Relaxed structures from a DFT study of the Σ3 (112)[1-10] symmetric tilt grain boundary in fcc Cu

They can include metastable forms and reference structures, such as a clean host or a free molecule. Learned potentials proposed many of the starting structures, and made any amorphous part.

One form of the boundary (Cu58), relaxed in r2SCAN:
{"group": "Pmc2_1", "cell": {"a": 2.528, "b": 6.193, "c": 42.538}, "sites": [["Cu", "2a", 0, 0.0098, 0.7426], ["Cu", "2a", 0, 0.0723, 0.8392], ["Cu", "2a", 0, 0.075, 0.9402], ["Cu", "2a", 0, 0.0751, 0.0428], ["Cu", "2a", 0, 0.0766, 0.1449], ["Cu", "2a", 0, 0.2584, 0.5081], ["Cu", "2a", 0, 0.2586, 0.4046], ["Cu", "2a", 0, 0.259, 0.6107], ["Cu", "2a", 0, 0.2769, 0.2973], ["Cu", "2a", 0, 0.3749, 0.7686], ["Cu", "2a", 0, 0.408, 0.0778], ["Cu", "2a", 0, 0.4088, 0.9743], ["Cu", "2a", 0, 0.4095, 0.8714], ["Cu", "2a", 0, 0.4139, 0.1844], ["Cu", "2b", 0.5, 0.0599, 0.7904], ["Cu", "2b", 0.5, 0.0703, 0.1947], ["Cu", "2b", 0.5, 0.0745, 0.8893], ["Cu", "2b", 0.5, 0.0752, 0.9915], ["Cu", "2b", 0.5, 0.0755, 0.094], ["Cu", "2b", 0.5, 0.2582, 0.4565], ["Cu", "2b", 0.5, 0.2587, 0.5596], ["Cu", "2b", 0.5, 0.2591, 0.6615], ["Cu", "2b", 0.5, 0.2612, 0.3518], ["Cu", "2b", 0.5, 0.3109, 0.7177], ["Cu", "2b", 0.5, 0.3299, 0.2415], ["Cu", "2b", 0.5, 0.4047, 0.82], ["Cu", "2b", 0.5, 0.4081, 0.1302], ["Cu", "2b", 0.5, 0.4085, 0.0259], ["Cu", "2b", 0.5, 0.4092, 0.9228]]}

One form of the boundary (Cu56), relaxed in r2SCAN:
{"group": "Pmn2_1", "cell": {"a": 2.528, "b": 6.193, "c": 41.079}, "sites": [["Cu", "2a", 0, 0.0569, 0.8255], ["Cu", "2a", 0, 0.0746, 0.1524], ["Cu", "2a", 0, 0.0751, 0.9367], ["Cu", "2a", 0, 0.0751, 0.0443], ["Cu", "2a", 0, 0.2568, 0.6677], ["Cu", "2a", 0, 0.2571, 0.4556], ["Cu", "2a", 0, 0.2579, 0.562], ["Cu", "2a", 0, 0.2615, 0.3491], ["Cu", "2a", 0, 0.3437, 0.7689], ["Cu", "2a", 0, 0.3552, 0.2432], ["Cu", "2a", 0, 0.406, 0.8689], ["Cu", "2a", 0, 0.4073, 0.185], ["Cu", "2a", 0, 0.4079, 0.0795], ["Cu", "2a", 0, 0.4084, 0.9734], ["Cu", "2a", 0, 0.5916, 0.5264], ["Cu", "2a", 0, 0.5919, 0.4208], ["Cu", "2a", 0, 0.5924, 0.6324], ["Cu", "2a", 0, 0.6063, 0.3184], ["Cu", "2a", 0, 0.7088, 0.7958], ["Cu", "2a", 0, 0.7366, 0.2193], ["Cu", "2a", 0, 0.7422, 0.1151], ["Cu", "2a", 0, 0.7425, 0.0088], ["Cu", "2a", 0, 0.7432, 0.9023], ["Cu", "2a", 0, 0.9198, 0.7086], ["Cu", "2a", 0, 0.9246, 0.4906], ["Cu", "2a", 0, 0.9253, 0.5982], ["Cu", "2a", 0, 0.9274, 0.382], ["Cu", "2a", 0, 0.996, 0.2677]]}

One form of the boundary (Cu116), relaxed in r2SCAN:
116
Lattice="2.5284 0 0 0 12.3864 0 0 0 42.4959" pbc="T T T"
Cu 1.264 8.819 0.249
Cu 1.264 2.622 0.294
Cu 0 0.562 1.027
Cu 0 6.75 0.967
Cu 1.264 4.682 1.701
Cu 1.264 10.887 1.711
Cu 0 8.822 2.434
Cu 0 2.622 2.503
Cu 1.264 6.752 3.136
Cu 1.264 0.571 3.22
Cu 0 4.68 3.881
Cu 0 10.892 3.891
Cu 1.264 8.822 4.619
Cu 1.264 2.626 4.742
Cu 0 6.754 5.296
Cu 0 0.583 5.407
Cu 1.264 4.698 6.049
Cu 1.264 10.876 6.058
Cu 0 8.792 6.817
Cu 0 2.696 7.061
Cu 1.264 6.764 7.441
Cu 1.264 0.519 7.557
Cu 0 10.739 8.22
Cu 1.264 4.545 8.453
Cu 1.264 8.669 9.163
Cu 1.264 2.313 9.362
Cu 0 6.498 9.546
Cu 0 0.242 9.684
Cu 0 4.112 10.576
Cu 0 10.301 10.622
Cu 1.264 5.986 11.582
Cu 0 8.082 11.645
Cu 0 1.892 11.688
Cu 1.264 12.17 11.699
Cu 1.264 3.759 12.753
Cu 1.264 9.932 12.789
Cu 0 5.732 13.632
Cu 0 11.906 13.727
Cu 1.264 1.612 14.026
Cu 1.264 7.802 14.031
Cu 0 3.605 14.938
Cu 0 9.784 14.979
Cu 1.264 5.666 15.727
Cu 1.264 11.848 15.799
Cu 0 1.534 16.32
Cu 0 7.721 16.327
Cu 1.264 3.576 17.125
Cu 1.264 9.763 17.165
Cu 0 5.646 17.872
Cu 0 11.838 17.927
Cu 1.264 1.516 18.557
Cu 1.264 7.706 18.558
Cu 0 3.571 19.311
Cu 0 9.764 19.35
Cu 1.264 5.639 20.041
Cu 1.264 11.831 20.091
Cu 0 1.507 20.766
Cu 0 7.703 20.76
Cu 1.264 3.568 21.497
Cu 1.264 9.764 21.542
Cu 0 5.636 22.215
Cu 0 11.824 22.275
Cu 1.264 7.705 22.949
Cu 1.264 1.499 22.959
Cu 0 3.565 23.682
Cu 0 9.765 23.751
Cu 1.264 5.635 24.384
Cu 1.264 11.816 24.468
Cu 0 1.494 25.139
Cu 0 7.706 25.129
Cu 1.264 3.564 25.867
Cu 1.264 9.76 25.99
Cu 0 5.632 26.544
Cu 0 11.804 26.655
Cu 1.264 1.51 27.306
Cu 1.264 7.688 27.297
Cu 0 3.595 28.065
Cu 0 9.69 28.309
Cu 1.264 5.622 28.689
Cu 1.264 11.868 28.805
Cu 0 1.648 29.468
Cu 1.264 7.841 29.701
Cu 1.264 3.717 30.411
Cu 1.264 10.074 30.61
Cu 0 5.888 30.794
Cu 0 12.144 30.932
Cu 0 8.274 31.824
Cu 0 2.086 31.87
Cu 1.264 6.4 32.83
Cu 1.264 0.217 32.946
Cu 0 4.304 32.893
Cu 0 10.495 32.936
Cu 1.264 2.454 34.037
Cu 1.264 8.628 34.001
Cu 0 6.654 34.88
Cu 0 0.48 34.975
Cu 1.264 4.585 35.279
Cu 1.264 10.774 35.274
Cu 0 2.602 36.227
Cu 0 8.781 36.186
Cu 1.264 0.538 37.047
Cu 1.264 6.721 36.975
Cu 0 4.665 37.575
Cu 0 10.852 37.568
Cu 1.264 2.623 38.413
Cu 1.264 8.81 38.373
Cu 0 6.741 39.12
Cu 0 0.548 39.174
Cu 1.264 4.681 39.806
Cu 1.264 10.871 39.805
Cu 0 2.622 40.598
Cu 0 8.815 40.559
Cu 1.264 0.555 41.339
Cu 1.264 6.747 41.289
Cu 0 4.683 42.008
Cu 0 10.88 42.014

One form of the boundary (Cu56), relaxed in r2SCAN:
{"group": "Pmn2_1", "cell": {"a": 2.528, "b": 6.193, "c": 41.081}, "sites": [["Cu", "2a", 0, 0.0571, 0.6567], ["Cu", "2a", 0, 0.0743, 0.3298], ["Cu", "2a", 0, 0.075, 0.438], ["Cu", "2a", 0, 0.0751, 0.5456], ["Cu", "2a", 0, 0.2571, 0.8145], ["Cu", "2a", 0, 0.2571, 0.0267], ["Cu", "2a", 0, 0.2581, 0.9203], ["Cu", "2a", 0, 0.2613, 0.1332], ["Cu", "2a", 0, 0.344, 0.7134], ["Cu", "2a", 0, 0.3549, 0.2391], ["Cu", "2a", 0, 0.4061, 0.6133], ["Cu", "2a", 0, 0.407, 0.2973], ["Cu", "2a", 0, 0.4078, 0.4028], ["Cu", "2a", 0, 0.4084, 0.5088], ["Cu", "2a", 0, 0.5917, 0.9558], ["Cu", "2a", 0, 0.5919, 0.0615], ["Cu", "2a", 0, 0.5927, 0.8499], ["Cu", "2a", 0, 0.6061, 0.1638], ["Cu", "2a", 0, 0.7091, 0.6865], ["Cu", "2a", 0, 0.7363, 0.2629], ["Cu", "2a", 0, 0.742, 0.3672], ["Cu", "2a", 0, 0.7424, 0.4735], ["Cu", "2a", 0, 0.7433, 0.5799], ["Cu", "2a", 0, 0.9201, 0.7737], ["Cu", "2a", 0, 0.9247, 0.9917], ["Cu", "2a", 0, 0.9255, 0.8841], ["Cu", "2a", 0, 0.9273, 0.1003], ["Cu", "2a", 0, 0.9957, 0.2145]]}

One form of the boundary (Cu56), relaxed in r2SCAN:
{"group": "Pmn2_1", "cell": {"a": 2.528, "b": 6.193, "c": 41.082}, "sites": [["Cu", "2a", 0, 0.0047, 0.7677], ["Cu", "2a", 0, 0.0727, 0.6535], ["Cu", "2a", 0, 0.0742, 0.4373], ["Cu", "2a", 0, 0.0752, 0.5449], ["Cu", "2a", 0, 0.0795, 0.3269], ["Cu", "2a", 0, 0.2568, 0.1331], ["Cu", "2a", 0, 0.2578, 0.0267], ["Cu", "2a", 0, 0.2583, 0.9204], ["Cu", "2a", 0, 0.264, 0.8161], ["Cu", "2a", 0, 0.2906, 0.2397], ["Cu", "2a", 0, 0.3941, 0.7171], ["Cu", "2a", 0, 0.407, 0.4031], ["Cu", "2a", 0, 0.408, 0.6147], ["Cu", "2a", 0, 0.4081, 0.509], ["Cu", "2a", 0, 0.5917, 0.062], ["Cu", "2a", 0, 0.5925, 0.956], ["Cu", "2a", 0, 0.5934, 0.8505], ["Cu", "2a", 0, 0.5938, 0.1666], ["Cu", "2a", 0, 0.6455, 0.7923], ["Cu", "2a", 0, 0.6556, 0.2666], ["Cu", "2a", 0, 0.7388, 0.6864], ["Cu", "2a", 0, 0.7417, 0.4735], ["Cu", "2a", 0, 0.7426, 0.3677], ["Cu", "2a", 0, 0.7428, 0.5799], ["Cu", "2a", 0, 0.925, 0.0988], ["Cu", "2a", 0, 0.9252, 0.9912], ["Cu", "2a", 0, 0.926, 0.883], ["Cu", "2a", 0, 0.9427, 0.2099]]}

One form of the boundary (Cu112), relaxed in r2SCAN:
112
Lattice="2.5284 0 0 0 12.3864 0 0 0 41.0308" pbc="T T T"
Cu 0.632 5.637 0.389
Cu 0.632 11.821 0.405
Cu 1.896 3.574 1.049
Cu 1.896 9.761 1.067
Cu 0.632 1.494 1.809
Cu 0.632 7.692 1.813
Cu 1.896 5.651 2.63
Cu 1.896 11.836 2.64
Cu 0.632 3.582 3.171
Cu 0.632 9.778 3.212
Cu 1.896 1.514 3.991
Cu 1.896 7.718 4.004
Cu 0.632 5.73 4.928
Cu 0.632 11.919 4.944
Cu 1.896 3.639 5.24
Cu 1.896 9.845 5.305
Cu 0.632 1.668 6.178
Cu 0.632 7.879 6.194
Cu 0.632 3.912 7.263
Cu 1.896 6.019 7.267
Cu 1.896 12.212 7.331
Cu 0.632 10.115 7.355
Cu 1.896 2.047 8.341
Cu 1.896 8.243 8.371
Cu 1.896 4.373 9.277
Cu 1.896 10.62 9.401
Cu 0.632 6.443 9.59
Cu 0.632 0.409 9.792
Cu 0.632 8.673 10.497
Cu 1.896 2.482 10.737
Cu 0.632 4.65 11.401
Cu 0.632 10.892 11.508
Cu 1.896 6.825 11.894
Cu 1.896 0.534 12.136
Cu 0.632 2.62 12.895
Cu 0.632 8.826 12.901
Cu 1.896 4.714 13.551
Cu 1.896 10.884 13.653
Cu 0.632 6.757 14.217
Cu 0.632 0.567 14.335
Cu 1.896 2.638 15.058
Cu 1.896 8.81 15.067
Cu 0.632 4.705 15.74
Cu 0.632 10.885 15.812
Cu 1.896 0.569 16.523
Cu 1.896 6.753 16.463
Cu 0.632 2.636 17.232
Cu 0.632 8.813 17.239
Cu 1.896 4.7 17.938
Cu 1.896 10.887 17.978
Cu 0.632 0.568 18.715
Cu 0.632 6.754 18.685
Cu 1.896 2.632 19.411
Cu 1.896 8.815 19.41
Cu 0.632 4.697 20.134
Cu 0.632 10.89 20.15
Cu 1.896 0.565 20.92
Cu 1.896 6.75 20.905
Cu 0.632 2.626 21.582
Cu 0.632 8.813 21.565
Cu 1.896 4.694 22.328
Cu 1.896 10.893 22.325
Cu 0.632 6.735 23.146
Cu 0.632 0.551 23.155
Cu 1.896 2.609 23.727
Cu 1.896 8.804 23.687
Cu 0.632 4.668 24.52
Cu 0.632 10.873 24.506
Cu 1.896 6.657 25.444
Cu 1.896 0.467 25.46
Cu 0.632 2.541 25.82
Cu 0.632 8.747 25.755
Cu 1.896 4.507 26.709
Cu 1.896 10.718 26.693
Cu 0.632 0.174 27.847
Cu 0.632 6.368 27.783
Cu 1.896 8.475 27.779
Cu 1.896 2.271 27.871
Cu 0.632 4.144 28.886
Cu 0.632 10.34 28.856
Cu 0.632 8.013 29.792
Cu 0.632 1.766 29.916
Cu 1.896 5.943 30.105
Cu 1.896 11.978 30.307
Cu 1.896 3.713 31.013
Cu 0.632 9.905 31.253
Cu 1.896 7.736 31.916
Cu 1.896 1.494 32.023
Cu 0.632 5.562 32.409
Cu 0.632 11.853 32.652
Cu 1.896 3.56 33.416
Cu 1.896 9.767 33.41
Cu 0.632 7.672 34.066
Cu 0.632 1.502 34.169
Cu 1.896 5.63 34.732
Cu 1.896 11.82 34.85
Cu 0.632 3.577 35.582
Cu 0.632 9.749 35.574
Cu 1.896 1.501 36.327
Cu 1.896 7.682 36.255
Cu 0.632 5.634 36.979
Cu 0.632 11.818 37.038
Cu 1.896 9.75 37.748
Cu 1.896 3.574 37.755
Cu 0.632 1.5 38.493
Cu 0.632 7.687 38.454
Cu 1.896 5.633 39.2
Cu 1.896 11.818 39.23
Cu 0.632 3.572 39.925
Cu 0.632 9.755 39.926
Cu 1.896 7.689 40.65
Cu 1.896 1.497 40.665

The boundary's supercell (Cu232), relaxed in r2SCAN:
232
Lattice="5.0567 6.1932 0 -5.0567 6.1932 0 0 0 42.5377" pbc="T T T"
Cu -2.528 4.567 0.345
Cu 0 4.567 0.345
Cu 2.529 4.567 0.345
Cu 0 10.76 0.345
Cu -1.264 2.503 1.1
Cu 1.264 2.503 1.1
Cu -1.264 8.696 1.1
Cu 1.264 8.696 1.1
Cu 0 0.437 1.817
Cu -2.528 6.63 1.817
Cu 0 6.63 1.817
Cu 2.528 6.63 1.817
Cu -1.264 4.563 2.531
Cu 1.264 4.563 2.531
Cu -1.264 10.757 2.531
Cu 1.264 10.757 2.531
Cu 0 2.499 3.305
Cu -2.528 8.692 3.305
Cu 0 8.692 3.305
Cu 2.528 8.692 3.305
Cu -3.792 6.631 3.995
Cu -1.264 6.631 3.995
Cu 1.264 6.631 3.995
Cu 3.793 6.631 3.995
Cu -2.528 4.559 4.707
Cu 0 4.559 4.706
Cu 2.528 4.559 4.706
Cu 0 10.752 4.706
Cu -1.264 2.496 5.531
Cu 1.264 2.496 5.531
Cu -1.264 8.689 5.531
Cu 1.264 8.689 5.531
Cu 0 0.442 6.157
Cu -2.528 6.635 6.157
Cu 0 6.635 6.157
Cu 2.528 6.635 6.157
Cu -1.264 4.555 6.869
Cu 1.264 4.555 6.869
Cu -1.264 10.748 6.869
Cu 1.264 10.748 6.869
Cu 0 2.528 7.836
Cu -2.528 8.722 7.836
Cu 0 8.722 7.836
Cu 2.528 8.722 7.836
Cu -3.793 6.597 8.276
Cu -1.264 6.598 8.276
Cu 1.264 6.597 8.276
Cu 3.793 6.597 8.276
Cu -1.264 4.225 9.257
Cu 1.264 4.225 9.257
Cu -1.264 10.418 9.257
Cu 1.264 10.418 9.257
Cu -1.264 2.007 10.292
Cu 1.264 2.007 10.292
Cu -2.528 6.095 10.302
Cu 0 6.095 10.302
Cu 2.528 6.095 10.302
Cu -1.264 8.2 10.292
Cu 1.264 8.2 10.292
Cu 0 12.289 10.302
Cu -2.528 3.853 11.426
Cu 0 3.853 11.426
Cu 2.528 3.853 11.426
Cu 0 10.046 11.426
Cu -3.793 5.822 12.34
Cu -1.264 5.822 12.34
Cu 1.264 5.822 12.34
Cu 3.793 5.822 12.34
Cu 0 1.713 12.672
Cu -2.528 7.906 12.672
Cu 0 7.906 12.672
Cu 2.528 7.906 12.672
Cu -1.264 3.7 13.616
Cu 1.264 3.7 13.616
Cu -1.264 9.893 13.616
Cu 1.264 9.893 13.616
Cu -2.528 5.765 14.42
Cu 0 5.765 14.42
Cu 2.528 5.765 14.42
Cu 0 11.958 14.42
Cu -1.264 1.636 14.977
Cu 1.264 1.636 14.977
Cu -1.264 7.83 14.977
Cu 1.264 7.83 14.977
Cu -2.528 3.68 15.803
Cu 0 3.68 15.803
Cu 2.528 3.68 15.803
Cu 0 9.873 15.803
Cu -3.793 5.755 16.556
Cu -1.264 5.755 16.556
Cu 1.264 5.755 16.556
Cu 3.792 5.755 16.556
Cu 0 1.625 17.215
Cu -2.529 7.818 17.215
Cu 0 7.818 17.215
Cu 2.528 7.818 17.215
Cu -1.264 3.684 17.988
Cu 1.264 3.684 17.988
Cu -1.264 9.877 17.988
Cu 1.264 9.877 17.988
Cu -2.529 5.754 18.723
Cu 0 5.754 18.723
Cu 2.528 5.754 18.723
Cu 0 11.947 18.723
Cu -1.264 1.624 19.422
Cu 1.264 1.624 19.422
Cu -1.264 7.817 19.422
Cu 1.264 7.817 19.422
Cu -2.528 3.687 20.176
Cu 0 3.687 20.176
Cu 2.528 3.687 20.176
Cu 0 9.88 20.176
Cu -3.793 5.754 20.903
Cu -1.264 5.753 20.903
Cu 1.264 5.753 20.903
Cu 3.792 5.754 20.903
Cu 0 1.626 21.614
Cu -2.529 7.82 21.614
Cu 0 7.82 21.614
Cu 2.528 7.82 21.614
Cu -1.264 3.691 22.369
Cu 1.264 3.691 22.369
Cu -1.264 9.884 22.369
Cu 1.264 9.884 22.369
Cu -2.528 5.756 23.085
Cu 0 5.756 23.085
Cu 2.528 5.756 23.085
Cu 0 11.949 23.085
Cu -1.264 1.63 23.8
Cu 1.264 1.63 23.8
Cu -1.264 7.823 23.8
Cu 1.264 7.823 23.8
Cu -2.528 3.695 24.574
Cu 0 3.695 24.574
Cu 2.528 3.695 24.574
Cu 0 9.888 24.574
Cu -3.793 5.755 25.264
Cu -1.264 5.755 25.264
Cu 1.264 5.755 25.264
Cu 3.792 5.755 25.264
Cu 0 1.634 25.975
Cu -2.528 7.827 25.975
Cu 0 7.827 25.975
Cu 2.528 7.827 25.975
Cu -1.264 3.697 26.8
Cu 1.264 3.697 26.8
Cu -1.264 9.89 26.8
Cu 1.264 9.89 26.8
Cu -2.528 5.752 27.426
Cu 0 5.752 27.426
Cu 2.528 5.752 27.426
Cu 0 11.945 27.426
Cu -1.264 1.639 28.138
Cu 1.264 1.639 28.138
Cu -1.264 7.832 28.138
Cu 1.264 7.832 28.138
Cu -2.528 3.665 29.105
Cu 0 3.665 29.105
Cu 2.528 3.665 29.104
Cu 0 9.858 29.105
Cu -3.793 5.789 29.545
Cu -1.264 5.789 29.545
Cu 1.264 5.789 29.545
Cu 3.793 5.789 29.545
Cu -1.264 1.968 30.526
Cu 1.264 1.968 30.526
Cu -1.264 8.161 30.526
Cu 1.264 8.161 30.526
Cu 0 0.098 31.571
Cu -1.264 4.187 31.561
Cu 1.264 4.187 31.561
Cu -2.528 6.291 31.571
Cu 0 6.291 31.571
Cu 2.528 6.291 31.571
Cu -1.264 10.38 31.561
Cu 1.264 10.38 31.561
Cu 0 2.34 32.695
Cu -2.528 8.533 32.695
Cu 0 8.533 32.695
Cu 2.528 8.533 32.695
Cu -3.793 6.564 33.608
Cu -1.264 6.564 33.608
Cu 1.264 6.564 33.608
Cu 3.793 6.564 33.608
Cu -2.528 4.48 33.941
Cu 0 4.48 33.941
Cu 2.528 4.48 33.941
Cu 0 10.673 33.941
Cu -1.264 2.494 34.884
Cu 1.264 2.494 34.884
Cu -1.264 8.687 34.884
Cu 1.264 8.687 34.884
Cu 0 0.428 35.689
Cu -2.528 6.621 35.689
Cu 0 6.621 35.689
Cu 2.528 6.621 35.689
Cu -1.264 4.557 36.246
Cu 1.264 4.557 36.246
Cu -1.264 10.75 36.246
Cu 1.264 10.75 36.246
Cu 0 2.513 37.071
Cu -2.528 8.706 37.071
Cu 0 8.706 37.071
Cu 2.528 8.706 37.071
Cu -3.792 6.631 37.824
Cu -1.264 6.631 37.825
Cu 1.264 6.631 37.825
Cu 3.793 6.631 37.824
Cu -2.528 4.568 38.484
Cu 0 4.568 38.484
Cu 2.529 4.568 38.484
Cu 0 10.762 38.484
Cu -1.264 2.509 39.257
Cu 1.264 2.509 39.257
Cu -1.264 8.703 39.257
Cu 1.264 8.703 39.257
Cu 0 0.439 39.992
Cu -2.528 6.633 39.992
Cu 0 6.633 39.992
Cu 2.529 6.633 39.992
Cu -1.264 4.569 40.691
Cu 1.264 4.569 40.691
Cu -1.264 10.762 40.691
Cu 1.264 10.762 40.691
Cu 0 2.506 41.444
Cu -2.528 8.699 41.444
Cu 0 8.699 41.444
Cu 2.528 8.7 41.444
Cu -3.792 6.633 42.172
Cu -1.264 6.633 42.172
Cu 1.264 6.633 42.172
Cu 3.793 6.633 42.172

The cleaved cell (Cu58), relaxed in r2SCAN:
58
Lattice="2.5284 0 0 0 6.1932 0 0 0 55.5377" pbc="T T F"
Cu 1.267 3.736 7.072
Cu 0.003 5.765 7.699
Cu 1.267 1.615 8.355
Cu 0.003 3.67 9.156
Cu 1.267 5.774 9.869
Cu 0.003 1.642 10.59
Cu 1.267 3.715 11.326
Cu 0.003 5.781 12.056
Cu 1.267 1.651 12.779
Cu 0.003 3.714 13.51
Cu 1.267 5.779 14.24
Cu 0.003 1.649 14.964
Cu 1.267 3.713 15.694
Cu 0.003 5.777 16.426
Cu 1.267 1.648 17.149
Cu 0.003 3.711 17.882
Cu 1.267 5.775 18.61
Cu 0.003 1.648 19.333
Cu 1.267 3.711 20.077
Cu 0.003 5.772 20.793
Cu 1.267 1.646 21.511
Cu 0.003 3.709 22.283
Cu 1.267 5.769 22.971
Cu 0.003 1.647 23.682
Cu 1.267 3.708 24.507
Cu 0.003 5.761 25.131
Cu 1.267 1.646 25.843
Cu 0.003 3.67 26.809
Cu 1.267 5.796 27.246
Cu 1.267 1.969 28.227
Cu 1.267 4.193 29.247
Cu 0.003 0.103 29.274
Cu 0.003 2.356 30.388
Cu 1.267 0.399 31.307
Cu 0.003 4.508 31.619
Cu 1.267 2.531 32.57
Cu 0.003 0.472 33.38
Cu 1.267 4.601 33.923
Cu 0.003 2.561 34.754
Cu 1.267 0.489 35.51
Cu 0.003 4.621 36.16
Cu 1.267 2.563 36.936
Cu 0.003 0.492 37.674
Cu 1.267 4.623 38.37
Cu 0.003 2.561 39.117
Cu 1.267 0.495 39.85
Cu 0.003 4.624 40.566
Cu 1.267 2.562 41.3
Cu 0.003 0.496 42.03
Cu 1.267 4.627 42.755
Cu 0.003 2.564 43.482
Cu 1.267 0.497 44.212
Cu 0.003 4.618 44.946
Cu 1.267 2.557 45.668
Cu 0.003 0.453 46.383
Cu 1.267 4.592 47.181
Cu 0.003 2.549 47.838
Cu 1.267 0.52 48.466
